Relaxed point defects in GeSi7 (P-43m)

Each is one defect in a periodic cell, named by the atoms that it adds and removes. Nearby atoms may have rearranged, and its site needn't be the most stable one. Unless it was free, the lattice is the bulk crystal's, which may come from another functional.

One interstitial Si atom (Ge6Si43, charge +4), relaxed in r2SCAN+rVV10:
49
Lattice="-5.4588 -5.4588 5.4588 -5.4588 5.4588 5.4588 -5.4588 0 -10.9176" pbc="T T T"
Si -6.874 1.367 -6.84
Si -8.226 -2.713 -5.592
Ge -5.416 0.052 -5.503
Si -8.209 2.727 -5.46
Si -9.672 -4.103 -4.088
Si -6.841 -1.24 -4.077
Si -9.553 1.374 -4.096
Si -7.411 -3.5 -3.505
Si -10.927 2.737 -2.758
Si -10.964 -2.693 -2.693
Si -8.242 0.041 -2.685
Si -2.713 -0.001 -2.734
Si -5.448 2.725 -2.713
Si -9.547 -1.381 -1.377
Si -12.272 1.339 -1.416
Si -6.825 1.373 -1.379
Si -6.813 -4.088 -1.258
Si -4.029 -1.3 -1.3
Si -9.588 4.019 -1.329
Si -8.222 -2.691 0.034
Ge -10.911 -0.001 -0.002
Ge -5.477 0.02 0.022
Si -8.15 2.741 0.002
Si -12.248 -1.434 1.334
Si -9.489 1.342 1.346
Si -9.53 -4.091 1.408
Si -6.832 -1.369 1.381
Si -1.392 -1.375 1.389
Si -4.089 1.384 1.381
Si -6.832 4.078 1.391
Si -5.475 -2.749 2.722
Si -13.653 -0.153 2.726
Si -8.176 -0.007 2.745
Si -2.738 0.004 2.718
Si -5.456 2.72 2.725
Si -10.773 2.758 2.745
Si -4.172 -1.302 4.033
Si -6.841 -4.068 4.088
Si -9.504 -1.41 4.069
Si -6.844 1.393 4.067
Si -4.068 4.054 4.054
Ge -5.499 5.383 5.385
Si -8.186 -2.745 5.474
Ge -10.834 -0.075 5.493
Ge -5.499 0.025 5.469
Si -8.181 2.719 5.457
Si -6.851 -1.376 6.826
Si -9.528 1.397 6.841
Si -8.202 -0.016 8.183

One interstitial Si atom (Ge6Si43, charge -2), loosely relaxed in r2SCAN+rVV10:
49
Lattice="-5.4588 -5.4588 5.4588 -5.4588 5.4588 5.4588 -5.4588 0 -10.9176" pbc="T T T"
Si -8.178 -0.001 -8.171
Si -6.805 1.38 -6.818
Ge -10.871 0.067 -5.497
Si -8.15 2.778 -5.505
Si -8.224 -2.681 -5.417
Ge -5.475 -0.063 -5.401
Si -9.562 -4.077 -4.106
Si -9.498 1.443 -4.105
Si -6.857 -1.417 -4
Si -11.811 -3.275 -3.573
Si -5.469 -2.749 -2.674
Si -2.733 -0.005 -2.727
Si -8.146 0.087 -2.742
Si -10.917 2.729 -2.73
Si -10.005 -3.269 -1.878
Si -6.876 -4.076 -1.355
Si -4.084 -1.371 -1.374
Si -12.333 1.442 -1.356
Si -6.795 1.418 -1.376
Si -9.539 4.073 -1.375
Si -9.429 -1.172 -1.272
Si -8.167 -2.667 0.044
Ge -5.444 0.004 0.012
Ge -10.967 0.067 0.042
Si -8.189 2.742 -0.003
Si -9.526 -4.088 1.371
Si -12.291 -1.39 1.391
Si -6.805 -1.35 1.431
Si -9.547 1.415 1.399
Si -4.037 1.382 1.36
Si -6.839 4.089 1.379
Si -10.903 -2.732 2.691
Si -13.666 0.004 2.725
Si -8.186 0.031 2.729
Si -5.453 2.71 2.678
Si -5.477 -2.74 2.771
Si -9.569 -1.346 4.027
Si -4.068 4.043 4.005
Si -6.854 -4.091 4.09
Si -4.092 -1.395 4.071
Si -6.832 1.416 4.064
Si -8.213 -2.667 5.414
Ge -10.934 0 5.45
Ge -5.448 5.396 5.408
Si -8.193 2.741 5.469
Si -6.942 -1.181 6.729
Si -9.579 1.409 6.837
Si -6.843 4.074 6.841
Si -8.232 0.079 8.204

One interstitial Si atom (Ge6Si43, charge -1, atomic moments summing to 0.3 μB), loosely relaxed in r2SCAN+rVV10:
49
Lattice="-5.4588 -5.4588 5.4588 -5.4588 5.4588 5.4588 -5.4588 0 -10.9176" pbc="T T T"
Si -6.835 1.348 -6.788
Ge -10.876 0.06 -5.496
Si -8.165 2.778 -5.488
Si -8.211 -2.682 -5.432
Ge -5.458 -0.057 -5.393
Si -9.537 -4.11 -4.137
Si -9.508 1.423 -4.098
Si -6.853 -1.413 -4.008
Si -11.79 -3.302 -3.566
Si -5.461 -2.739 -2.682
Si -2.732 0 -2.728
Si -8.149 0.071 -2.738
Si -10.918 2.727 -2.73
Si -10.027 -3.308 -1.889
Si -6.867 -4.057 -1.351
Si -4.081 -1.368 -1.373
Si -12.325 1.421 -1.361
Si -6.8 1.412 -1.375
Si -9.543 4.075 -1.375
Si -9.429 -1.193 -1.266
Ge -5.442 0.009 0.01
Ge -10.962 0.055 0.041
Si -8.187 2.741 -0.005
Si -8.148 -2.649 0.06
Si -9.522 -4.07 1.375
Si -12.297 -1.381 1.392
Si -6.794 -1.336 1.442
Si -9.544 1.414 1.39
Si -4.047 1.4 1.355
Si -6.84 4.092 1.376
Si -10.913 -2.725 2.695
Si -13.66 0.01 2.745
Si -8.188 0.038 2.73
Si -2.725 0.007 2.722
Si -5.46 2.721 2.684
Si -5.466 -2.729 2.768
Si -9.58 -1.335 4.019
Si -4.069 4.046 4.012
Si -6.858 -4.071 4.085
Si -4.084 -1.383 4.072
Si -6.835 1.417 4.07
Si -8.228 -2.65 5.403
Ge -5.465 5.4 5.397
Ge -10.936 0.007 5.451
Si -8.194 2.741 5.468
Si -6.943 -1.192 6.726
Si -9.575 1.408 6.838
Si -6.839 4.076 6.839
Si -8.231 0.068 8.201

One interstitial Si atom (Ge12Si85, charge +2), relaxed in r2SCAN+rVV10:
97
Lattice="5.4588 10.9176 5.4588 5.4588 5.4588 -10.9176 -5.4588 10.9176 -5.4588" pbc="T T T"
Si 1.324 17.819 -14.943
Si -0.004 13.647 -13.637
Si 2.734 16.379 -13.595
Si 4.07 12.295 -12.292
Si 1.364 14.991 -12.28
Si 4.054 23.204 -12.29
Si 2.717 8.201 -10.914
Ge 0.001 10.929 -10.92
Ge 5.464 10.925 -10.908
Si 2.745 13.651 -10.914
Ge 0.004 16.397 -10.915
Ge 5.46 16.38 -10.91
Si 2.726 19.114 -10.909
Ge 5.453 21.837 -10.918
Si 4.062 9.562 -9.553
Si 1.398 12.294 -9.556
Si -1.381 15.017 -9.56
Si 6.837 12.31 -9.534
Si 4.083 15.008 -9.537
Si 1.383 17.767 -9.532
Si 6.835 17.773 -9.539
Si 4.079 20.466 -9.536
Si 6.82 23.209 -9.521
Si 2.738 10.933 -8.189
Si 8.172 10.913 -8.189
Si 0.069 13.709 -8.245
Si 5.46 13.655 -8.186
Si 2.744 16.39 -8.189
Si 8.175 16.373 -8.195
Si 5.459 19.115 -8.187
Si 2.727 21.836 -8.189
Si 5.398 8.251 -8.128
Si 1.407 9.52 -6.863
Si -1.323 12.361 -6.896
Si 4.06 6.833 -6.83
Si 6.837 9.561 -6.816
Si 4.083 12.311 -6.841
Si 1.403 15.023 -6.833
Si 6.832 15.007 -6.837
Si 4.085 17.772 -6.841
Si 1.379 20.467 -6.839
Si 6.831 20.469 -6.841
Si 4.07 23.217 -6.842
Si 2.736 2.738 -5.464
Ge 0 5.464 -5.454
Si -2.729 10.91 -5.456
Ge 0.088 10.927 -5.46
Si 8.174 13.647 -5.461
Si -2.727 13.698 -5.458
Si 2.744 13.66 -5.46
Ge 0.003 16.383 -5.472
Ge 5.459 16.385 -5.461
Ge 10.831 16.39 -5.456
Si 2.727 19.111 -5.466
Si 2.738 8.187 -5.444
Ge 5.456 10.936 -5.448
Si 1.396 6.828 -4.085
Si 4.087 9.547 -4.081
Si 1.411 12.335 -4.053
Si 6.837 12.308 -4.07
Si -1.361 15.023 -4.068
Si 4.091 15.009 -4.081
Si 9.512 14.98 -4.058
Si 1.393 17.749 -4.094
Si 6.841 17.757 -4.084
Si 4.093 20.451 -4.096
Si -1.313 9.486 -4.028
Si -0.061 19.044 -2.785
Si 2.728 21.84 -2.776
Si -0.005 2.746 -2.737
Si -2.726 5.456 -2.727
Si 2.747 5.456 -2.725
Si 0.065 8.135 -2.672
Si 5.465 8.197 -2.729
Si 2.745 10.914 -2.723
Si 0.008 13.663 -2.721
Si 5.461 13.655 -2.726
Si 2.728 16.369 -2.733
Si 8.178 16.377 -2.723
Si 5.465 19.106 -2.739
Si 1.364 4.101 -1.394
Si 4.083 6.853 -1.387
Si 1.395 9.563 -1.363
Si -1.365 12.328 -1.367
Si 4.079 12.315 -1.381
Si 1.383 15.012 -1.371
Si 6.831 15.006 -1.375
Si 4.092 17.752 -1.404
Si 1.312 20.409 -1.434
Si 2.732 8.183 0.001
Ge 5.458 10.922 -0.006
Si 2.728 13.65 0.001
Si 2.728 19.058 -0.001
Si 4.067 9.561 1.362
Si 6.821 12.326 1.364
Si 4.072 15.011 1.368
Si 4.047 12.337 4.045

One interstitial Ge atom (Ge13Si84, charge +2), relaxed in r2SCAN+rVV10:
97
Lattice="5.4588 10.9176 5.4588 5.4588 5.4588 -10.9176 -5.4588 10.9176 -5.4588" pbc="T T T"
Si 1.303 17.843 -14.92
Si -0.004 13.65 -13.638
Si 2.736 16.381 -13.576
Si 4.07 12.294 -12.288
Si 1.362 14.991 -12.277
Si 4.096 17.792 -12.278
Si 4.05 23.204 -12.288
Si 2.716 8.204 -10.914
Ge 0.001 10.932 -10.923
Ge 5.464 10.926 -10.905
Si 2.746 13.654 -10.914
Ge 0.004 16.401 -10.915
Ge 5.462 16.383 -10.907
Si 2.725 19.117 -10.906
Ge 5.452 21.837 -10.918
Si 4.059 9.567 -9.553
Si 1.4 12.295 -9.559
Si -1.382 15.022 -9.563
Si 6.837 12.313 -9.533
Si 4.083 15.01 -9.536
Si 1.383 17.769 -9.531
Si 6.836 17.775 -9.538
Si 4.078 20.469 -9.535
Si 6.818 23.206 -9.519
Si 0.079 13.723 -8.257
Si 2.717 5.462 -8.181
Si 0.006 8.191 -8.197
Si 2.736 10.936 -8.188
Si 8.17 10.916 -8.187
Si 5.46 13.658 -8.185
Si 2.746 16.394 -8.19
Si 8.174 16.376 -8.194
Si 5.46 19.118 -8.188
Si 2.727 21.839 -8.189
Si 5.385 8.265 -8.115
Si 1.406 9.523 -6.863
Si -1.304 12.383 -6.918
Si 4.056 6.835 -6.827
Si 6.837 9.566 -6.812
Si 4.083 12.312 -6.841
Si 1.407 15.028 -6.834
Si 6.832 15.01 -6.837
Si 4.086 17.775 -6.842
Si 1.379 20.469 -6.839
Si 6.831 20.472 -6.841
Si 4.07 23.22 -6.843
Si 2.736 2.742 -5.467
Ge 0 5.465 -5.452
Ge -2.732 10.912 -5.454
Ge 0.098 10.93 -5.456
Si 8.173 13.65 -5.46
Si -2.727 13.718 -5.457
Si 2.745 13.662 -5.461
Ge 0.003 16.385 -5.475
Ge 5.46 16.388 -5.461
Ge 10.819 16.392 -5.459
Si 2.728 19.113 -5.468
Si 2.736 8.191 -5.443
Ge 5.455 10.94 -5.445
Si 1.399 6.828 -4.085
Si 4.087 9.55 -4.081
Si 1.415 12.338 -4.051
Si 6.836 12.312 -4.068
Si -1.359 15.029 -4.065
Si 4.091 15.012 -4.083
Si 9.51 14.982 -4.058
Si 1.395 17.748 -4.099
Si 6.84 17.76 -4.084
Si 4.095 20.452 -4.101
Si -1.293 9.464 -4.004
Si -0.073 19.033 -2.799
Si 2.727 21.843 -2.795
Si -0.005 2.748 -2.737
Si -2.725 5.457 -2.726
Si 2.749 5.458 -2.726
Si 0.077 8.124 -2.657
Si 5.465 8.2 -2.729
Si 2.746 10.917 -2.722
Si 0.008 13.664 -2.722
Si 5.46 13.658 -2.726
Si 2.728 16.369 -2.735
Si 1.292 20.388 -1.458
Si 1.361 4.108 -1.396
Si 4.083 6.857 -1.387
Si 1.398 9.567 -1.359
Si 4.079 12.317 -1.381
Si 1.382 15.013 -1.372
Si 6.83 15.009 -1.375
Si 4.095 17.748 -1.407
Si 2.732 8.186 0.002
Ge 5.458 10.924 -0.008
Si 2.728 13.652 0.001
Si 2.729 19.041 -0.001
Si 4.065 9.564 1.36
Si 6.819 12.331 1.358
Si 4.072 15.011 1.369
Si 4.044 12.341 4.045
